Relaxed crystal structures

Pd2Te (Pnma), relaxed in r2SCAN:
{"group": "Pnma", "cell": {"a": 7.039, "b": 4.035, "c": 8.062}, "sites": [["Pd", "4c", 0.8967, 0.25, 0.1094], ["Pd", "4c", 0.8636, 0.25, 0.7505], ["Te", "4c", 0.2831, 0.25, 0.0735]]}
